Relaxed surfaces of BaNi2Sn2 (P4/nmm)

Miller indices refer to the conventional cell with roughly a = 4.6 Å, c = 10.5 Å. A slab's termination, or an adsorbate's site, needn't be the most stable one. Unless it was free, the lattice is the bulk crystal's, which may come from another functional.

A (001) slab with Ba beyond the crystal's formula (Ba4Ni6Sn6), relaxed in r2SCAN:
16
Lattice="4.5878 0 0 0 4.5878 0 0 0 31.4702" pbc="T T F"
Ba 1.147 1.147 7.986
Sn 3.441 3.441 9.297
Ni 3.441 1.147 10.432
Ni 1.147 3.441 10.432
Sn 1.147 1.147 11.674
Ba 3.441 3.441 13.035
Ni 1.147 1.147 14.422
Sn 3.441 1.147 15.735
Sn 1.147 3.441 15.735
Ni 3.441 3.441 17.048
Ba 1.147 1.147 18.435
Sn 3.441 3.441 19.796
Ni 3.441 1.147 21.039
Ni 1.147 3.441 21.039
Sn 1.147 1.147 22.173
Ba 3.441 3.441 23.485
